Relaxed crystal structures

K3AuO2 (Pnnm), relaxed in HSE06:
{"group": "Pnnm", "cell": {"a": 5.859, "b": 10.978, "c": 4.228}, "sites": [["K", "2a", 0, 0, 0], ["K", "4g", 0.3967, 0.2364, 0], ["Au", "2c", 0, 0.5, 0], ["O", "4g", 0.2561, 0.6209, 0]]}

KNaO (P4/nmm), relaxed in HSE06:
{"group": "P4/nmm", "origin": 2, "cell": {"a": 3.983, "c": 6.206}, "sites": [["Na", "2a", 0.75, 0.25, 0], ["K", "2c", 0.25, 0.25, 0.6347], ["O", "2c", 0.25, 0.25, 0.2067]]}

K4ZrO4 (P-43m), relaxed in HSE06:
{"group": "P-43m", "cell": {"a": 5.658}, "sites": [["Zr", "1a", 0, 0, 0], ["K", "1b", 0.5, 0.5, 0.5], ["K", "3c", 0, 0.5, 0.5], ["O", "4e", 0.2044, 0.2044, 0.2044]]}

K3NaZrO4 (P-43m), relaxed in HSE06:
{"group": "P-43m", "cell": {"a": 5.561}, "sites": [["Zr", "1a", 0, 0, 0], ["Na", "1b", 0.5, 0.5, 0.5], ["K", "3c", 0, 0.5, 0.5], ["O", "4e", 0.2076, 0.2076, 0.2076]]}

K3NaO2 (P42/mcm), relaxed in HSE06:
{"group": "P4_2/mcm", "cell": {"a": 6.197, "c": 6.195}, "sites": [["Na", "2b", 0, 0, 0.25], ["K", "2d", 0.5, 0.5, 0.25], ["K", "4e", 0, 0.5, 0.25], ["O", "4i", 0.2356, 0.2356, 0]]}

K3NaO2 (Ibam), relaxed in HSE06:
{"group": "Ibam", "cell": {"a": 6.205, "b": 12.368, "c": 6.19}, "sites": [["Na", "4a", 0, 0, 0.25], ["K", "4b", 0.5, 0, 0.25], ["K", "8g", 0, 0.2468, 0.25], ["O", "8j", 0.2256, 0.1167, 0]]}

KNaO (Fddd), relaxed in HSE06:
{"group": "Fddd", "origin": 1, "cell": {"a": 8.454, "b": 8.554, "c": 11.969}, "sites": [["K", "16g", 0, 0, 0.1269], ["Na", "16g", 0, 0, 0.3826], ["O", "16e", 0.2734, 0, 0]]}

KAlO2 (I-42d), relaxed in HSE06:
{"group": "I-42d", "cell": {"a": 5.466, "c": 7.745}, "sites": [["Al", "4a", 0, 0, 0], ["K", "4b", 0, 0, 0.5], ["O", "8d", 0.0985, 0.25, 0.125]]}

KBO2 (I-42d), relaxed in HSE06:
{"group": "I-42d", "cell": {"a": 4.849, "c": 6.794}, "sites": [["B", "4a", 0, 0, 0], ["K", "4b", 0, 0, 0.5], ["O", "8d", 0.0413, 0.25, 0.125]]}

K3LiO2 (Ibam), relaxed in HSE06:
{"group": "Ibam", "cell": {"a": 6.069, "b": 12.003, "c": 6.008}, "sites": [["Li", "4a", 0, 0, 0.25], ["K", "4b", 0.5, 0, 0.25], ["K", "8g", 0, 0.2432, 0.25], ["O", "8j", 0.2029, 0.1067, 0]]}

K3NaO2 (P4/nmm), relaxed in HSE06:
{"group": "P4/nmm", "origin": 2, "cell": {"a": 4.373, "c": 12.359}, "sites": [["Na", "2a", 0.75, 0.25, 0], ["K", "4f", 0.75, 0.25, 0.2378], ["K", "2b", 0.75, 0.25, 0.5], ["O", "2c", 0.25, 0.25, 0.1043], ["O", "2c", 0.25, 0.25, 0.631]]}

K3NaO2 (R-3m), relaxed in HSE06:
{"group": "R-3m", "cell": {"a": 4.341, "c": 44.125}, "sites": [["Na", "6c", 0, 0, 0.3169], ["K", "6c", 0, 0, 0.0558], ["K", "6c", 0, 0, 0.1886], ["K", "6c", 0, 0, 0.4335], ["O", "6c", 0, 0, 0.1224], ["O", "6c", 0, 0, 0.3683]]}
